Relaxed point defects in CaGeO3 (P-1)

Each is one defect in a periodic cell, named by the atoms that it adds and removes. Nearby atoms may have rearranged, and its site needn't be the most stable one. Unless it was free, the lattice is the bulk crystal's, which may come from another functional.

Ca in place of one O atom (Ca19Ge18O53, charge +4), loosely relaxed in r2SCAN:
90
Lattice="-8.45 -6.5358 0.1359 -5.881 3.1866 8.8834 -6.2048 3.6724 -8.8543" pbc="T T T"
O -14.993 -2.67 -7.708
O -10.322 -0.135 -7.523
O -12.947 -1.188 -6.435
O -8.384 1.662 -6.448
Ge -14.358 -2.075 -5.993
Ge -9.619 0.525 -5.999
Ca -6.219 0.833 -5.797
O -15.773 -1.185 -5.342
O -5.614 3.032 -5.21
O -9.158 -0.975 -5.09
O -10.865 1.136 -4.87
Ge -10.965 2.832 -3.892
O -9.198 3.093 -3.929
O -7.228 0.752 -3.69
O -14.235 0.817 -3.546
O -10.71 -3.745 -3.433
O -12.562 -1.505 -3.301
Ca -6.77 2.831 -3.073
Ca -10.063 -0.091 -2.845
Ge -6.847 -0.596 -2.688
Ca -13.77 2.949 -2.731
Ge -13.928 -0.574 -2.55
Ge -11.907 -2.973 -2.431
O -11.502 2.143 -2.368
O -8.24 -1.58 -2.287
O -15.504 -1.367 -2.263
O -4.74 2.529 -2.043
Ca -9.263 4.388 -2.017
O -19.359 -0.256 -1.212
O -5.994 -0.076 -1.174
O -11.083 -2.112 -1.058
O -13.29 -0.218 -0.891
O -2.502 0.599 -0.923
O -9.325 0.546 -0.826
O -7.759 3.022 -0.804
O -16.421 1.053 -0.695
O -8.572 -4.009 -0.493
O -13.963 2.668 -0.417
Ca -8.818 -1.625 0.027
Ge -5.387 -1.302 0.016
Ca -14.304 5.007 0.045
Ge -9.792 -5.053 0.109
Ca -6.279 -4.557 0.092
Ge -12.266 -1.355 0.113
Ge -8.374 1.645 0.098
Ca -4.716 1.745 0.129
Ca -11.763 1.884 0.12
Ca -15.497 -1.385 0.322
Ge -15.282 1.838 0.343
Ge -11.116 5.736 0.35
O -11.996 4.287 0.609
O -6.627 -2.29 0.713
O -13.409 -2.453 0.838
O -4.229 -0.508 1.023
O -17.967 -0.66 1.093
O -11.256 -0.362 1.089
O -7.195 0.709 1.139
O -10.904 -4.294 1.333
O -9.544 2.344 1.305
O -14.881 0.556 1.564
O -9.011 -2.184 2.262
O -15.919 -2.197 2.419
O -12.437 1.873 2.409
O -5.043 1.724 2.568
Ge -10.218 -3.321 2.716
Ge -8.705 3.16 2.662
Ca -3.052 0.26 2.768
Ge -6.568 0.941 2.83
Ge -13.877 1.073 2.977
Ca -6.922 -2.665 3.079
Ca -13.711 -2.567 3.224
Ca -17.424 -0.35 3.28
Ca -10.985 -0.047 3.275
O -7.921 1.82 3.618
O -9.829 3.934 3.74
O -11.417 -2.624 3.755
O -6.309 -0.526 3.862
O -13.415 -0.343 3.867
O -9.691 -0.534 5.27
O -11.46 1.608 5.34
O -14.668 -2.844 5.414
O -4.816 1.044 5.376
Ca -8.643 3.486 5.733
Ca -10.444 -2.681 5.877
Ca -14.26 -0.628 6.033
Ge -5.888 2.22 6.15
Ge -10.865 0.228 6.312
O -12.055 -1.001 6.668
O -7.389 1.51 6.678
O -10.185 0.872 7.827
